Relaxed surfaces of MnSc2S4 (Fd-3m)

Miller indices refer to the conventional cell with roughly a = 10.6 Å. A slab's termination, or an adsorbate's site, needn't be the most stable one. Unless it was free, the lattice is the bulk crystal's, which may come from another functional.

A (100) slab (8 Mn, 32 S and 16 Sc atoms), relaxed in r2SCAN with the first 26 atoms held:
56
Lattice="7.4988 0 0 0 14.9977 0 0 0 25.505" pbc="T T F"
S 0 0.099 11.357
Sc 1.875 1.875 11.427
Sc 5.624 1.875 11.427
S 0 3.651 11.357
S 0 7.598 11.357
Sc 1.875 9.374 11.427
Sc 5.624 9.374 11.427
S 0 11.15 11.357
S 3.749 0.099 11.497
S 3.749 3.651 11.497
S 3.749 7.598 11.497
S 3.749 11.15 11.497
Mn 0 5.624 12.752
Mn 0 13.123 12.752
S 1.973 1.875 14.008
S 5.525 1.875 14.008
S 1.973 9.374 14.008
S 5.525 9.374 14.008
Sc 3.749 0 14.078
Sc 3.749 3.749 14.078
S 1.973 5.624 14.148
S 5.525 5.624 14.148
Sc 3.749 7.499 14.078
Sc 3.749 11.248 14.078
S 1.973 13.123 14.148
S 5.525 13.123 14.148
S 1.873 5.619 8.548
S 5.622 5.618 8.546
S 1.701 13.123 8.627
S 5.8 13.123 8.624
S 1.771 2.01 8.824
S 5.722 2.008 8.835
S 1.77 9.234 8.811
S 5.726 9.235 8.813
Sc 7.497 3.842 8.921
Sc 7.497 7.41 8.924
Sc 0.001 11.294 8.908
Sc 0.001 14.94 8.905
Mn 3.745 3.843 9.055
Mn 3.748 7.43 9.064
Mn 3.752 13.107 9.944
Mn 0.189 1.905 15.502
Mn 0.006 9.378 15.592
Sc 1.787 5.606 16.59
Sc 5.621 5.665 16.594
Sc 1.771 13.145 16.587
Sc 5.592 13.089 16.598
Mn 5.251 1.838 16.692
S 3.77 3.786 16.676
S 3.683 7.243 16.652
S 3.658 11.51 16.661
S 3.72 14.95 16.685
S 7.281 0.03 16.919
S 7.348 3.771 16.93
S 7.494 7.304 16.888
S 7.47 11.461 16.891

A (310) slab (16 Mn, 64 S and 32 Sc atoms), relaxed in r2SCAN:
112
Lattice="10.605 0 0 0 16.7679 0 0 0 28.4026" pbc="T T F"
S 10.257 14.643 7.311
S 5.736 14.18 7.454
S 2.48 8.374 8.064
Sc 7.872 14.863 8.07
S 8.102 0.571 8.298
S 8.304 8.436 8.392
Sc 0.104 0.042 8.547
S 2.562 0.129 8.469
Sc 0.242 8.61 8.666
Mn 0.588 13.23 8.933
S 5.252 2.67 9.058
S 5.443 10.857 9.091
S 0.195 2.493 9.295
S 10.474 10.977 9.308
Mn 8.432 2.715 9.428
Sc 7.862 10.696 9.381
Sc 2.784 2.453 9.456
Mn 3.879 9.145 9.749
Sc 5.309 13.27 9.672
S 2.772 4.92 9.858
Mn 6.4 0.844 10.027
S 7.841 4.961 10.044
S 7.949 13.291 9.998
S 2.704 13.426 10.017
Sc 5.217 4.897 10.214
Sc 7.987 7.455 10.686
S 5.388 7.391 10.796
S 5.274 15.725 10.838
Sc 2.732 15.874 10.779
S 10.593 7.617 10.926
S 0.088 15.953 10.873
Mn 1.449 5.794 11.611
S 8.047 1.731 11.717
S 8.034 9.888 11.708
S 2.584 10.07 11.741
S 2.637 1.54 11.757
Sc 0.075 1.675 11.772
Sc 0.011 10.084 11.799
Mn 9.246 14.222 11.793
S 5.259 12.64 12.376
Sc 2.713 12.544 12.46
S 10.592 4.083 12.608
Sc 8.018 4.222 12.552
S 5.415 4.255 12.603
S 0.103 12.508 12.601
S 7.91 6.668 13.195
S 2.751 15.008 13.249
Sc 5.335 6.756 13.299
Sc 5.33 15.008 13.3
S 2.758 6.741 13.446
Mn 6.643 10.961 13.375
Mn 4.004 2.516 13.482
S 7.906 15.157 13.501
Sc 2.671 9.224 14.124
S 5.416 0.711 14.175
S 10.548 0.899 14.191
S 5.245 9.16 14.214
S 0.113 9.349 14.23
Sc 7.973 0.836 14.282
Mn 9.306 7.544 14.923
S 2.604 11.671 14.904
S 8.06 3.318 14.959
Mn 1.341 15.866 15.03
Sc 0.032 3.304 15.107
Sc 0.028 11.82 15.105
S 2.607 3.391 15.211
S 8.054 11.819 15.156
S 0.113 5.805 15.802
S 5.29 5.976 15.797
S 5.405 14.32 15.803
Sc 2.716 5.838 15.854
Sc 8.015 14.284 15.945
S 10.561 14.188 16.028
Sc 5.378 8.384 16.633
S 7.94 8.52 16.649
Mn 3.944 12.606 16.613
Sc 5.312 16.743 16.607
S 2.731 0.172 16.697
S 2.744 8.329 16.688
S 7.886 16.757 16.664
Mn 6.751 4.266 16.795
S 5.289 2.443 17.48
S 5.39 10.874 17.531
S 0.085 2.669 17.61
Sc 8.034 10.954 17.626
S 10.576 11.103 17.566
Sc 2.684 2.605 17.72
Sc 10.52 5.163 18.192
S 2.539 5.099 18.362
Mn 1.098 9.216 18.378
S 8.006 13.402 18.388
S 2.646 13.537 18.407
S 8.074 5.14 18.547
Mn 9.18 0.916 18.657
Sc 0.006 13.558 18.733
Sc 8.087 7.608 18.95
Mn 3.129 7.345 18.978
Sc 2.558 16.132 19.025
S 5.498 7.567 19.11
S 5.17 15.851 19.098
S 10.555 7.391 19.347
S 0.139 15.971 19.313
Mn 5.892 13.598 19.475
Sc 5.543 1.449 19.74
S 7.865 9.931 19.935
Sc 5.407 10.018 19.858
S 3 1.624 20.013
S 2.8 9.49 20.107
S 7.781 1.687 20.342
Sc 2.57 11.966 20.336
S 0.433 12.65 20.95
S 4.955 12.185 21.094

A (100) slab (4 Mn, 16 S and 8 Sc atoms), relaxed in r2SCAN with the first 14 atoms held:
28
Lattice="7.4988 0 0 0 7.4988 0 0 0 24.2491" pbc="T T F"
S 1.875 1.776 10.101
S 1.875 5.723 10.101
Sc 0 0 10.171
Sc 3.749 0 10.171
S 5.624 1.776 10.241
S 5.624 5.723 10.241
Mn 1.875 3.749 11.497
S 3.848 0 12.752
S 7.4 0 12.752
Sc 5.624 1.875 12.822
Sc 5.624 5.624 12.822
S 3.848 3.749 12.892
S 7.4 3.749 12.892
Mn 1.875 0 14.148
S 0.168 3.749 7.377
S 3.582 3.749 7.377
Sc 1.875 1.883 7.634
Sc 1.875 5.616 7.634
S 0.145 0 7.681
S 3.604 0 7.681
Mn 5.624 3.749 8.571
Mn 5.624 0 15.12
Sc 0.176 3.749 15.303
Sc 3.573 3.749 15.303
S 1.875 1.958 15.623
S 5.624 2.178 15.581
S 5.624 5.321 15.581
S 1.875 5.541 15.623

A (311) slab (16 Mn, 64 S and 32 Sc atoms), relaxed in r2SCAN with the first 38 atoms held:
112
Lattice="12.9884 0 0 -4.3295 14.3592 0 0 0 27.6901" pbc="T T F"
Mn 3.247 2.937 11.91
Mn 1.082 10.117 11.91
S -0.057 5.857 12.204
S -2.222 13.037 12.204
S 0.968 2.25 12.33
S -1.196 9.43 12.33
S 7.577 2.181 12.373
S 6.437 5.96 12.373
S 5.412 9.361 12.373
S 4.272 13.14 12.373
Sc 9.741 0.979 13.109
Sc 7.577 8.159 13.109
S 10.881 3.178 13.845
S 9.741 6.956 13.845
S 8.716 10.357 13.845
S 7.577 14.136 13.845
S 3.361 6.888 13.887
S 1.196 14.067 13.887
S 4.386 3.281 14.013
S 2.222 10.46 14.013
Mn 1.082 6.201 14.308
Mn -1.082 13.38 14.308
Sc 0 1.958 14.708
Sc 6.494 1.958 14.708
Sc 5.412 5.548 14.708
Sc -2.165 9.138 14.708
Sc 4.329 9.138 14.708
Sc 3.247 12.727 14.708
Mn 9.741 4.895 15.107
Mn 7.577 12.075 15.107
S 8.602 0.636 15.402
S 6.437 7.815 15.402
S 7.463 4.208 15.528
S 5.298 11.388 15.528
S 2.108 0.739 15.57
S 1.082 4.139 15.57
S -0.057 7.918 15.57
S -1.082 11.319 15.57
S 9.865 3.217 7.24
S 7.7 10.397 7.24
S 3.533 3.018 7.361
S 1.368 10.197 7.361
S 2.352 6.553 7.683
S 0.187 13.733 7.683
Sc 5.338 1.635 8.477
Mn 1.668 2.3 8.523
Sc 10.883 4.898 8.49
Sc 4.309 5.153 8.492
Sc 3.173 8.815 8.477
Mn -0.497 9.48 8.523
Sc 8.719 12.078 8.49
Sc 2.144 12.333 8.492
S 6.465 3.866 8.938
S 4.301 11.046 8.938
S 0.988 0.082 9.037
S -1.177 7.261 9.037
S 7.488 0.317 9.109
Mn 9.266 1.947 9.059
S 5.324 7.496 9.109
Mn 7.101 9.126 9.059
S 0.033 3.911 9.203
S -2.132 11.091 9.203
Sc 1.093 6.186 9.829
Sc -1.072 13.366 9.829
S 4.314 1.192 10.691
S 9.809 4.851 10.707
S 3.219 4.998 10.707
S 2.149 8.371 10.691
S 7.644 12.031 10.707
S 1.054 12.178 10.707
S 10.88 1.327 10.795
S 8.715 8.507 10.795
Mn 7.433 4.229 11.061
Mn 5.268 11.408 11.061
Sc 10.805 7.161 11.529
Sc 8.64 14.34 11.529
Sc 6.529 0.013 11.556
Sc -1.066 3.563 11.605
Sc 4.364 7.193 11.556
Sc -3.231 10.743 11.605
Sc 3.216 2.869 16.416
Sc 1.052 10.048 16.416
S 4.387 5.1 17.023
S 2.223 12.28 17.023
S 11.967 1.743 17.071
S 5.459 1.757 17.08
S 10.913 5.267 17.14
S 3.295 8.937 17.08
S 9.803 8.922 17.071
S 8.748 12.447 17.14
Mn 9.646 1.176 17.641
Mn 7.481 8.356 17.641
Mn 2.775 6.699 17.702
Mn 0.61 13.879 17.702
Sc 0.118 3.969 17.824
Sc 6.601 3.98 17.848
Sc -2.047 11.149 17.824
Sc 4.436 11.16 17.848
Sc 1.024 0.349 18.159
Sc -1.14 7.529 18.159
S 2.059 2.637 18.601
S -0.106 9.816 18.601
S 7.22 6.216 18.722
S 5.056 13.396 18.722
S 0.892 6.109 18.842
S -1.273 13.289 18.842
S 8.557 2.919 18.928
S 6.392 10.099 18.928
Sc 9.425 5.29 19.144
Sc 7.261 12.47 19.144
S 10.7 6.947 20.21
S 8.535 14.126 20.21

A (210) slab (12 Mn, 48 S and 24 Sc atoms), relaxed in r2SCAN with the first 35 atoms held:
84
Lattice="10.605 0 0 5.3025 11.8567 0 0 0 29.2529" pbc="T T F"
S 5.372 4.711 12.13
Sc 7.954 4.743 12.224
Sc 10.605 10.671 12.224
S 8.024 10.765 12.193
S 10.535 4.774 12.318
S 13.186 10.577 12.255
Mn 6.628 8.893 12.817
S 5.233 1.154 13.316
Sc 2.651 1.186 13.41
S 8.024 7.02 13.441
Sc 10.605 7.114 13.41
S 13.186 7.208 13.378
S 10.675 1.217 13.503
Mn 3.977 5.336 14.002
S 10.675 9.454 14.502
S 2.581 3.463 14.626
Sc 10.605 3.557 14.595
S 8.024 3.651 14.564
Sc 13.256 9.485 14.595
S 5.233 9.517 14.689
Mn 6.628 1.779 15.188
S 2.581 0.094 15.75
S 10.535 5.897 15.687
Sc 0 0 15.781
Sc 7.954 5.928 15.781
S 13.326 11.763 15.812
S 5.372 5.96 15.875
Mn 9.279 10.078 16.374
S 10.675 2.34 16.873
S 13.326 8.393 16.935
Sc 2.651 2.371 16.967
S 7.884 8.206 16.998
Sc 5.302 8.3 16.967
S 5.233 2.403 17.06
Mn 11.931 6.521 17.559
S 8.271 1.487 7.321
S 2.342 1.152 7.43
Sc 10.703 1.715 7.9
S 7.637 9.603 8.484
S 10.421 3.985 8.599
S 13.537 9.488 8.638
S 5.432 3.58 8.749
Sc 7.937 3.508 8.802
Mn 12.714 11.693 8.758
Sc 5.295 9.768 9.173
Sc 2.724 0.107 9.552
S 2.753 6.065 9.719
S 5.291 0.012 9.9
S 0.097 0.22 9.94
Sc 5.183 5.719 9.939
S 7.763 5.875 9.851
Mn 8.599 8.092 9.955
Mn 11.982 4.239 10.394
Sc 13.218 8.226 10.908
Sc 5.243 2.358 10.976
S 7.859 2.44 11.049
S 5.23 8.165 11.006
S 2.712 2.282 11.057
S 10.658 8.335 11.11
Mn 9.21 0.614 11.773
S 2.73 4.671 18.118
Sc 13.219 10.67 18.061
S 10.66 10.865 18.149
S 7.931 4.843 18.185
S 5.238 10.601 18.155
Sc 5.351 4.712 18.251
Mn 9.518 3.074 18.944
Sc 8.087 7.211 19.234
S 7.981 1.116 19.328
S 2.77 1.213 19.285
S 5.46 7.101 19.297
S 10.549 7.21 19.42
Sc 5.37 1.303 19.485
Mn 6.735 11.318 20.148
Sc 2.493 3.463 20.258
S 13.054 9.393 20.312
Sc 10.479 9.591 20.254
Mn 4.837 9.129 20.382
S 5.034 3.573 20.498
S 8.031 9.314 20.612
S 10.811 3.443 20.834
Sc 13.357 11.596 21.343
S 10.9 11.729 21.623
S 5.108 11.004 21.875

A (100) slab (8 Mn, 32 S and 16 Sc atoms), relaxed in r2SCAN:
56
Lattice="7.4988 0 0 0 14.9977 0 0 0 25.6446" pbc="T T F"
S 3.749 3.923 7.301
S 3.749 7.326 7.301
S 0 3.904 7.628
S 0 7.344 7.628
Sc 1.873 5.624 7.718
Sc 5.625 5.624 7.718
Mn 3.749 2.57 9.152
Mn 3.749 8.678 9.152
S 1.74 13.123 10.038
S 5.758 13.123 10.038
Sc 0 3.691 10.103
Sc 0 7.557 10.103
S 1.756 1.798 10.223
S 5.742 1.798 10.223
S 1.777 5.624 10.209
S 5.722 5.624 10.209
S 1.756 9.451 10.223
S 5.742 9.451 10.223
Sc 0 11.388 10.356
Sc 0 14.858 10.356
Mn 3.749 13.123 11.413
Mn 3.749 5.624 11.524
S 0 3.649 12.745
S 0 7.599 12.745
S 0 0.119 12.832
Sc 1.875 1.875 12.823
Sc 5.624 1.875 12.823
S 3.749 3.63 12.812
S 3.749 7.618 12.812
Sc 1.875 9.374 12.823
Sc 5.624 9.374 12.823
S 0 11.129 12.832
S 3.749 0.101 12.899
S 3.749 11.147 12.899
Mn 0 13.123 14.12
Mn 0 5.624 14.231
Sc 3.749 3.889 15.289
Sc 3.749 7.359 15.289
S 1.993 1.952 15.422
S 5.506 1.952 15.422
S 1.993 9.296 15.422
S 5.506 9.296 15.422
S 1.972 13.123 15.435
S 5.526 13.123 15.435
Sc 3.749 0.058 15.541
Sc 3.749 11.19 15.541
S 2.009 5.624 15.606
S 5.49 5.624 15.606
Mn 0 1.182 16.495
Mn 0 10.066 16.495
Sc 1.876 13.123 17.926
Sc 5.623 13.123 17.926
S 3.749 11.403 18.017
S 3.749 14.843 18.017
S 0 11.421 18.345
S 0 14.825 18.345
